Relaxed structures: Pm-3m Sc3InN(111) on R3m NiS(11-20)

3 cells of Sc3InN(111) on 6 of NiS(11-20), with [10-1] along [0001]; the film is strained by +0.3% and −1.0% in the plane and +0.3% along its normal. The learned potential PET-MAD placed the film on the substrate, for up to three pairs of terminations. DFT then relaxed up to 6 Å on each side of the interface, with the rest of the substrate held and the rest of the film rigid, and the same atoms of each slab alone.

The interface (15 In, 15 N, 54 Ni, 54 S and 45 Sc atoms), relaxed in r2SCAN+rVV10:
183
Lattice="6.2352 0 0 -3.1176 16.4049 0 0 0 40.32" pbc="T T F"
S 0.057 0.907 6.988
S 3.175 0.907 6.988
S -0.982 6.375 6.988
S 2.135 6.375 6.988
S -2.022 11.843 6.988
S 1.096 11.843 6.988
Ni 0.539 4.934 7.748
Ni 3.657 4.934 7.748
Ni -0.5 10.402 7.748
Ni 2.618 10.402 7.748
Ni -1.539 15.87 7.748
Ni 1.578 15.87 7.748
Ni 1.694 1.765 8.372
Ni 4.812 1.765 8.372
Ni 0.655 7.233 8.372
Ni 3.773 7.233 8.372
Ni -0.384 12.701 8.372
Ni 2.734 12.701 8.372
S 2.077 3.82 8.698
S 5.195 3.82 8.698
S 1.038 9.288 8.698
S 4.156 9.288 8.698
S -0.001 14.756 8.698
S 3.116 14.756 8.698
S 1.564 0.944 10.386
S 4.681 0.944 10.386
S 0.525 6.413 10.386
S 3.642 6.413 10.386
S -0.515 11.881 10.386
S 2.603 11.881 10.386
Ni 2.045 4.749 10.721
Ni 5.163 4.749 10.721
Ni 1.006 10.217 10.721
Ni 4.123 10.217 10.721
Ni -0.033 15.685 10.721
Ni 3.084 15.685 10.721
Ni -0.004 1.44 11.954
Ni 3.114 1.44 11.954
S 0.447 3.628 11.954
S 3.564 3.628 11.954
Ni -1.043 6.908 11.954
Ni 2.075 6.908 11.954
S -0.593 9.097 11.954
S 2.525 9.097 11.954
Ni -2.082 12.376 11.954
Ni 1.036 12.376 11.954
S -1.632 14.565 11.954
S 1.486 14.565 11.954
Ni 2.075 4.748 13.2
Ni 5.193 4.748 13.2
Ni 1.036 10.217 13.2
Ni 4.153 10.217 13.2
Ni -0.004 15.685 13.2
Ni 3.114 15.685 13.2
S 1.486 0.92 13.547
S 4.603 0.92 13.547
S 0.447 6.388 13.547
S 3.564 6.388 13.547
S -0.593 11.857 13.547
S 2.525 11.857 13.547
S -1.529 9.113 15.034
S 2.395 3.658 15.129
S 5.473 3.673 15.139
S 1.619 9.165 15.117
S -2.679 14.574 15.105
S 0.429 14.584 15.108
Ni 0.09 7.602 15.301
Ni 0.971 2.016 15.398
Ni 3.176 7.559 15.364
Ni 2.049 12.954 15.446
Ni 4.066 2.007 15.482
Ni -1.073 12.977 15.46
Ni 0.009 9.726 16.459
Ni 3.266 9.678 16.526
Ni 0.867 4.155 16.648
S 5.587 0.859 16.718
S 0.367 11.851 16.742
Ni -1.069 15.089 16.71
Ni 2.038 15.067 16.675
S 2.482 0.85 16.806
Ni 3.962 4.096 16.768
S 3.511 11.824 16.772
S 0.654 6.304 16.943
S 3.711 6.255 17.045
Ni 0.957 1.99 17.837
Ni -0.966 7.471 17.809
Ni 4.165 1.941 18.029
Ni 2.131 7.438 18.04
Ni 1.952 12.899 17.962
Ni -1.164 12.993 17.994
S -0.464 3.585 18.322
S 0.469 14.538 18.344
S 3.447 14.555 18.322
S 2.564 3.395 18.462
S 0.449 8.958 18.467
S 3.713 8.883 18.557
Ni 0.314 4.618 20.138
Ni -0.069 10.445 20.059
Ni 3.826 10.458 20.06
S 1.855 11.509 20.13
Ni 2.932 15.742 20.069
Ni 0.564 15.755 20.09
Ni 2.732 4.602 20.193
S 1.632 6.482 20.249
S -1.28 12.4 20.233
S 4.759 1.31 20.276
S 1.722 0.136 20.492
S 4.674 5.523 20.533
Sc 1.892 8.901 20.526
Sc -1.377 14.37 21.834
Sc 4.759 3.407 21.88
In -1.394 9.099 22.148
Sc 0.102 0.84 22.246
Sc 0.122 6.374 22.235
Sc 0.204 11.753 22.207
Sc 3.324 11.789 22.2
In 1.732 14.535 22.192
Sc 3.249 0.842 22.288
In 1.627 3.55 22.284
Sc 3.161 6.378 22.275
N 4.797 1.796 23.518
N -1.384 12.743 23.464
N 1.659 7.177 23.589
Sc 0.14 8.276 24.647
Sc 3.237 8.282 24.633
Sc 0.117 2.751 24.715
Sc 3.233 2.756 24.713
Sc 0.162 13.693 24.674
Sc 3.261 13.693 24.676
Sc 4.81 0.018 24.817
In 4.789 5.449 24.765
Sc 1.67 5.474 24.841
Sc -1.406 10.982 24.796
In 1.713 10.957 24.778
In -1.43 16.378 24.772
N -1.428 9.114 26.022
N 1.699 14.571 26.039
N 1.683 3.623 26.059
Sc 1.691 1.815 27.324
In 4.809 1.814 27.323
Sc 0.132 4.549 27.323
Sc 3.249 4.548 27.323
In 1.691 7.282 27.323
Sc 4.809 7.284 27.324
Sc 0.132 10.016 27.323
Sc 3.249 10.018 27.323
In -1.426 12.751 27.323
Sc 1.691 12.752 27.324
Sc 0.132 15.486 27.323
Sc 3.249 15.484 27.323
N 4.808 5.459 28.592
N 1.691 10.927 28.592
N -1.427 16.396 28.592
In 1.694 3.631 29.836
In -1.424 9.1 29.836
In 1.694 14.568 29.836
Sc 0.132 0.902 29.921
Sc 3.253 0.901 29.92
Sc 4.812 3.635 29.925
Sc 0.135 6.369 29.92
Sc 3.249 6.37 29.921
Sc 1.695 9.104 29.925
Sc 0.132 11.838 29.921
Sc 3.253 11.837 29.92
Sc -1.423 14.572 29.925
N 4.809 1.809 31.161
N 1.691 7.277 31.161
N -1.426 12.746 31.161
In 4.81 5.451 32.356
In 1.692 10.919 32.356
In -1.425 16.387 32.356
Sc 0.162 2.729 32.568
Sc 3.225 2.728 32.571
Sc 1.693 5.41 32.567
Sc 0.107 8.197 32.571
Sc 3.28 8.197 32.568
Sc -1.425 10.879 32.567
Sc 0.162 13.666 32.568
Sc 3.224 13.665 32.571
Sc 1.693 16.347 32.567
N 1.692 3.632 33.375
N -1.425 9.101 33.375
N 1.692 14.569 33.375

The strained slab of Pm-3m Sc3InN(111) alone (15 In, 15 N and 45 Sc atoms), relaxed in r2SCAN+rVV10:
75
Lattice="6.2352 0 0 -3.1176 16.4049 0 0 0 25.6" pbc="T T F"
Sc 0.087 0.959 7.175
Sc 3.3 0.959 7.175
Sc 4.811 3.602 7.174
In 1.693 3.665 7.207
Sc 0.182 6.427 7.175
Sc 3.204 6.427 7.175
In -1.425 9.133 7.207
Sc 1.693 9.071 7.174
Sc 0.087 11.896 7.175
Sc 3.3 11.895 7.175
Sc -1.424 14.539 7.174
In 1.693 14.602 7.207
N 4.811 1.834 8.535
N 1.693 7.302 8.535
N -1.425 12.771 8.535
In 1.693 0.013 9.743
In 4.811 5.482 9.743
In 1.693 10.95 9.743
Sc 4.811 0.017 9.791
Sc 0.131 2.744 9.793
Sc 3.255 2.745 9.792
Sc 1.693 5.485 9.791
Sc 0.137 8.213 9.792
Sc 3.249 8.213 9.793
Sc -1.424 10.953 9.791
Sc 0.131 13.681 9.792
Sc 3.255 13.681 9.792
N 1.693 3.659 11.075
N -1.425 9.127 11.075
N 1.693 14.595 11.075
Sc 1.693 1.836 12.369
In 4.811 1.835 12.368
Sc 0.134 4.57 12.367
Sc 3.251 4.569 12.367
In 1.693 7.303 12.368
Sc 4.811 7.304 12.369
Sc 0.134 10.037 12.367
Sc 3.251 10.038 12.367
In -1.424 12.771 12.368
Sc 1.694 12.772 12.369
Sc 0.134 15.507 12.367
Sc 3.251 15.505 12.367
N 1.693 0.011 13.637
N 4.81 5.48 13.637
N 1.693 10.948 13.637
In 1.696 3.652 14.881
In -1.422 9.12 14.881
In 1.696 14.589 14.881
Sc 0.134 0.922 14.966
Sc 3.255 0.921 14.965
Sc 4.814 3.656 14.97
Sc 0.137 6.39 14.965
Sc 3.251 6.391 14.966
Sc 1.697 9.124 14.97
Sc 0.134 11.859 14.966
Sc 3.255 11.858 14.965
Sc -1.421 14.592 14.97
N 4.811 1.83 16.206
N 1.693 7.298 16.206
N -1.424 12.766 16.206
In 1.694 0.003 17.401
In 4.812 5.471 17.401
In 1.694 10.94 17.401
Sc 0.164 2.75 17.613
Sc 3.227 2.749 17.616
Sc 1.695 5.431 17.612
Sc 0.109 8.217 17.616
Sc 3.282 8.218 17.613
Sc -1.423 10.899 17.612
Sc 0.164 13.686 17.613
Sc 3.227 13.685 17.616
Sc 1.695 16.367 17.612
N 1.694 3.653 18.42
N -1.423 9.121 18.42
N 1.694 14.59 18.42

The interface (15 In, 15 N, 54 Ni, 54 S and 45 Sc atoms), relaxed in r2SCAN+rVV10:
183
Lattice="6.2352 0 0 -3.1176 16.4049 0 0 0 40.32" pbc="T T F"
S 1.108 0.676 7.114
S 4.226 0.676 7.114
S 0.069 6.144 7.114
S 3.187 6.144 7.114
S -0.97 11.612 7.114
S 2.148 11.612 7.114
Ni 1.593 4.707 7.747
Ni 4.711 4.707 7.747
Ni 0.554 10.175 7.747
Ni 3.671 10.175 7.747
Ni -0.485 15.643 7.747
Ni 2.632 15.643 7.747
S 0.018 3.534 8.667
S 3.136 3.534 8.667
S -1.021 9.002 8.667
S 2.096 9.002 8.667
S -2.06 14.471 8.667
S 1.057 14.471 8.667
Ni -0.121 1.38 8.869
Ni 2.997 1.38 8.869
Ni -1.16 6.848 8.869
Ni 1.958 6.848 8.869
Ni -2.199 12.316 8.869
Ni 0.918 12.316 8.869
Ni 2.087 4.801 10.212
Ni 5.205 4.801 10.212
Ni 1.048 10.269 10.212
Ni 4.166 10.269 10.212
Ni 0.009 15.738 10.212
Ni 3.127 15.738 10.212
S 1.46 0.946 10.433
S 4.577 0.946 10.433
S 0.42 6.415 10.433
S 3.538 6.415 10.433
S -0.619 11.883 10.433
S 2.499 11.883 10.433
S -0.593 3.654 12.016
S 2.525 3.654 12.016
S -1.632 9.122 12.016
S 1.486 9.122 12.016
S -2.671 14.591 12.016
S 0.447 14.591 12.016
Ni 1.036 2.014 12.363
Ni 4.153 2.014 12.363
Ni -0.004 7.483 12.363
Ni 3.114 7.483 12.363
Ni -1.043 12.951 12.363
Ni 2.075 12.951 12.363
S 2.525 0.894 13.609
S 5.643 0.894 13.609
Ni 1.036 4.174 13.609
Ni 4.153 4.174 13.609
S 1.486 6.362 13.609
S 4.603 6.362 13.609
Ni -0.004 9.642 13.609
Ni 3.114 9.642 13.609
S 0.447 11.831 13.609
S 3.564 11.831 13.609
Ni -1.043 15.11 13.609
Ni 2.075 15.11 13.609
Ni 1.036 2.014 14.856
Ni 4.153 2.014 14.856
Ni -0.004 7.483 14.856
Ni 3.114 7.483 14.856
Ni -1.043 12.951 14.856
Ni 2.075 12.951 14.856
S -0.595 3.655 15.203
S 2.512 3.651 15.212
S -1.612 9.111 15.194
S 1.466 9.139 15.196
S -2.696 14.61 15.179
S 0.459 14.583 15.225
S 3.532 6.306 16.718
S 1.372 0.881 16.752
S 4.509 0.968 16.813
S 0.375 6.388 16.793
S 2.538 11.83 16.769
S -0.566 11.854 16.769
Ni 5.123 4.731 17.131
Ni 4.177 10.218 17.074
Ni 0.931 10.292 17.088
Ni 0.019 15.693 17.141
Ni 2.951 15.725 17.085
Ni 2.003 4.741 17.154
S 2.477 9.075 18.003
S -1.717 14.55 18.032
Ni 2.918 1.474 18.218
Ni -1.177 6.946 18.224
Ni 2.094 6.957 18.168
Ni -2.089 12.418 18.184
Ni -0.02 1.529 18.283
S 3.456 3.638 18.333
S 0.421 3.668 18.295
Ni 1.102 12.406 18.281
S -0.822 9.114 18.61
S 1.491 14.613 18.562
Ni 3.643 10.019 19.593
Ni -2.943 15.509 19.583
Ni 0.683 5.097 19.921
Ni 3.03 5.127 19.877
Ni -0.299 10.725 20.019
Ni 0.975 16.216 19.988
S 1.946 0.401 20.139
S 4.983 6 20.234
S 1.859 11.286 20.159
S 5.017 1.844 20.336
S 1.839 7.094 20.393
S -1.181 12.744 20.385
Sc 4.979 3.894 21.776
Sc 1.837 9.273 21.793
Sc -1.186 14.781 21.83
Sc 0.348 0.952 22.024
Sc 3.449 11.859 22.035
Sc 3.372 1.083 22.138
In 1.852 3.784 22.051
In -1.261 9.223 22.078
In 1.941 14.708 22.061
Sc 0.244 6.501 22.198
Sc 3.466 6.512 22.181
Sc 0.431 11.994 22.162
N 1.89 0.07 23.356
N 4.973 5.521 23.411
N 1.897 10.978 23.362
Sc 1.863 1.891 24.628
In 5 1.898 24.614
Sc 0.3 4.595 24.609
Sc 3.42 4.592 24.595
In 1.867 7.374 24.648
Sc 0.326 10.078 24.601
Sc 3.433 10.065 24.591
In -1.228 12.839 24.614
Sc 1.914 12.827 24.629
Sc -2.776 15.549 24.594
Sc 0.333 15.548 24.592
Sc -1.25 7.352 24.685
N 1.873 3.714 25.917
N -1.239 9.195 25.913
N 1.885 14.656 25.907
In 1.879 0.072 27.197
Sc 4.997 0.071 27.197
Sc 0.32 2.805 27.196
Sc 3.437 2.806 27.196
Sc 1.879 5.539 27.197
In 4.997 5.54 27.197
Sc 0.319 8.275 27.196
Sc 3.437 8.273 27.196
Sc -1.238 11.007 27.197
In 1.879 11.008 27.197
Sc 0.32 13.741 27.196
Sc 3.437 13.743 27.196
N 4.996 1.895 28.466
N 1.878 7.363 28.466
N -1.239 12.832 28.466
In 1.882 3.723 29.709
In -1.236 9.191 29.709
In 1.882 14.659 29.709
Sc 0.323 0.985 29.794
Sc 3.437 0.984 29.794
Sc 5 3.719 29.799
Sc 0.319 6.452 29.794
Sc 3.441 6.453 29.794
Sc 1.883 9.187 29.799
Sc 0.323 11.922 29.794
Sc 3.437 11.921 29.794
Sc -1.235 14.655 29.799
N 1.879 0.077 31.035
N 4.997 5.545 31.035
N 1.879 11.013 31.035
In 4.998 1.904 32.23
In 1.88 7.372 32.23
In -1.237 12.84 32.23
Sc 1.881 1.944 32.44
Sc 0.35 4.625 32.441
Sc 3.412 4.626 32.444
Sc -1.237 7.412 32.44
Sc 0.295 10.094 32.444
Sc 3.468 10.093 32.441
Sc 1.881 12.88 32.44
Sc -2.823 15.563 32.444
Sc 0.35 15.561 32.441
N 1.88 3.722 33.249
N -1.237 9.19 33.249
N 1.88 14.658 33.249

The interface (15 In, 15 N, 54 Ni, 54 S and 45 Sc atoms), relaxed in r2SCAN+rVV10:
183
Lattice="6.2352 0 0 -3.1176 16.4049 0 0 0 40.32" pbc="T T F"
S 1.765 3.626 7.216
S 4.883 3.626 7.216
S 0.726 9.094 7.216
S 3.844 9.094 7.216
S -0.313 14.562 7.216
S 2.804 14.562 7.216
Ni 0.179 2.309 7.869
Ni 3.296 2.309 7.869
Ni -0.861 7.778 7.869
Ni 2.257 7.778 7.869
Ni -1.9 13.246 7.869
Ni 1.218 13.246 7.869
S 1.693 0.957 8.769
S 4.81 0.957 8.769
S 0.654 6.426 8.769
S 3.771 6.426 8.769
S -0.385 11.894 8.769
S 2.732 11.894 8.769
Ni 1.943 4.643 9.185
Ni 5.061 4.643 9.185
Ni 0.904 10.111 9.185
Ni 4.022 10.111 9.185
Ni -0.135 15.579 9.185
Ni 2.983 15.579 9.185
Ni 0.06 1.426 10.433
Ni 3.178 1.426 10.433
Ni -0.979 6.894 10.433
Ni 2.139 6.894 10.433
Ni -2.018 12.363 10.433
Ni 1.1 12.363 10.433
S 0.365 3.626 10.468
S 3.482 3.626 10.468
S -0.674 9.094 10.468
S 2.443 9.094 10.468
S -1.714 14.562 10.468
S 1.404 14.562 10.468
Ni 2.038 4.761 11.68
Ni 5.156 4.761 11.68
Ni 0.999 10.229 11.68
Ni 4.117 10.229 11.68
Ni -0.04 15.698 11.68
Ni 3.077 15.698 11.68
S 1.486 0.92 12.029
S 4.603 0.92 12.029
S 0.447 6.388 12.029
S 3.564 6.388 12.029
S -0.593 11.857 12.029
S 2.525 11.857 12.029
S -0.593 3.654 13.578
S 2.525 3.654 13.578
S -1.632 9.122 13.578
S 1.486 9.122 13.578
S -2.671 14.591 13.578
S 0.447 14.591 13.578
Ni 1.036 2.014 13.925
Ni 4.153 2.014 13.925
Ni -0.004 7.483 13.925
Ni 3.114 7.483 13.925
Ni -1.043 12.951 13.925
Ni 2.075 12.951 13.925
Ni 0.992 4.185 15.138
Ni 4.111 4.191 15.119
S 3.582 11.815 15.052
S 2.412 0.884 15.216
S 5.545 0.883 15.209
S 1.512 6.376 15.152
S 4.617 6.383 15.18
Ni 0.097 9.633 15.204
Ni 3.203 9.636 15.184
Ni -0.967 15.12 15.224
Ni 2.059 15.088 15.193
S 0.413 11.82 15.33
Ni 3.972 2.032 16.35
Ni 0.868 2.04 16.415
Ni 0.114 7.482 16.443
Ni 2.214 12.92 16.405
Ni -1.181 12.969 16.423
Ni 3.239 7.527 16.469
S 2.455 3.678 16.724
S 5.529 3.658 16.722
S -1.384 9.138 16.812
S 1.716 9.146 16.816
S -2.597 14.707 16.756
S 0.569 14.368 16.94
S 3.321 11.901 18.119
S 3.802 1.041 18.223
S 0.434 6.167 18.223
S 0.763 1.214 18.46
Ni 2.231 4.826 18.503
Ni 5.049 4.811 18.493
S 3.593 6.483 18.495
Ni 1.962 10.331 18.627
Ni -1.501 10.361 18.606
Ni -2.937 15.604 18.754
Ni 0.777 15.452 18.869
Ni -1.462 12.612 19.574
Ni 5.244 1.325 19.717
S 0.347 11.531 19.706
Ni 2.474 1.387 19.813
Ni 1.812 6.806 19.759
S -1.107 14.719 19.83
Ni -0.865 6.786 19.861
Ni 2.384 12.298 20.043
S 5.228 3.411 20.16
S 1.993 8.849 20.217
S -1.152 8.898 20.248
S 2.164 14.447 20.2
S 2.123 3.527 20.271
Sc 0.361 13.451 21.61
Sc -1.092 10.871 21.755
Sc 0.504 2.545 21.882
Sc 3.708 2.611 21.938
Sc 2.017 5.409 21.879
Sc 3.539 8.011 21.915
Sc 0.487 8.057 21.95
Sc 2.036 16.333 21.888
Sc 3.647 13.563 21.996
In 5.16 5.415 22.116
In -1.043 16.352 22.088
In 2.119 10.862 22.191
N -1.034 12.627 23.192
N 5.202 1.691 23.275
N 2.034 7.151 23.291
Sc 0.516 0.748 24.512
Sc 3.644 0.782 24.542
In 2.073 3.492 24.525
Sc 5.206 3.496 24.544
Sc 0.507 6.23 24.549
Sc 3.614 6.221 24.527
In -1.064 8.968 24.524
Sc 0.51 11.71 24.476
Sc 3.669 11.697 24.547
Sc -1.005 14.438 24.5
In 2.072 14.427 24.513
Sc 2.06 8.968 24.557
N 5.181 5.325 25.83
N 2.068 10.802 25.825
N -1.043 16.26 25.817
Sc 2.071 1.676 27.104
In 5.189 1.677 27.103
Sc 0.511 4.412 27.102
Sc 3.629 4.41 27.102
Sc -1.046 7.144 27.104
In 2.071 7.146 27.103
Sc 0.512 9.879 27.102
Sc 3.629 9.88 27.102
In -1.046 12.614 27.103
Sc 2.071 12.613 27.104
Sc -2.606 15.347 27.102
Sc 0.511 15.348 27.102
N 2.07 3.501 28.372
N -1.047 8.969 28.372
N 2.07 14.437 28.372
In 5.191 5.328 29.616
In 2.074 10.797 29.616
In -1.044 16.265 29.616
Sc 0.511 2.59 29.7
Sc 3.632 2.591 29.7
Sc 2.075 5.324 29.705
Sc 0.515 8.059 29.7
Sc 3.629 8.058 29.7
Sc -1.043 10.793 29.705
Sc 0.511 13.526 29.7
Sc 3.632 13.527 29.7
Sc 2.075 16.261 29.705
N 5.189 1.682 30.941
N 2.071 7.151 30.941
N -1.046 12.619 30.941
In 2.072 3.509 32.136
In -1.045 8.977 32.136
In 2.072 14.446 32.136
Sc 0.542 0.762 32.347
Sc 5.19 3.55 32.346
Sc 3.66 6.231 32.347
Sc 2.072 9.018 32.346
Sc 0.542 11.699 32.347
Sc -1.045 14.486 32.346
Sc 3.604 0.763 32.351
Sc 0.487 6.232 32.351
Sc 3.604 11.7 32.351
N 5.19 5.327 33.155
N 2.072 10.796 33.155
N -1.046 16.264 33.155
